Relaxed structures from a DFT study of gaseous BF(OH2); name: aquafluoroboron

They can include metastable forms and fragments. An ion may have rearranged or come apart. Learned potentials proposed many of the starting structures.

The neutral form of BF(OH2) (1 B, 1 F, 2 H and 1 O atoms, singlet), relaxed in ωB97X-D3(BJ):
5
pbc="F F F"
B 0.252 -0.247 1.725
F 0.856 -1.341 1.505
O -0.006 0.398 -1.046
H -0.689 0.084 -1.645
H -0.414 1.107 -0.538

The cation of BF(OH2) (1 B, 1 F, 2 H and 1 O atoms, charge +1, doublet), relaxed in ωB97X-D3(BJ):
5
pbc="F F F"
B 0.433 -0.327 0.858
F 0.723 -1.53 0.559
O -0.228 0.435 -0.216
H -0.431 0.055 -1.098
H -0.497 1.367 -0.102

The anion of BF(OH2) (1 B, 1 F, 2 H and 1 O atoms, charge -1, doublet), relaxed in ωB97X-D3(BJ):
5
pbc="F F F"
B 1.162 -0.584 1.012
F 2.356 -1.125 0.547
O 0.19 -0.036 0.423
H -1.563 0.742 -0.791
H -2.146 1.003 -1.191
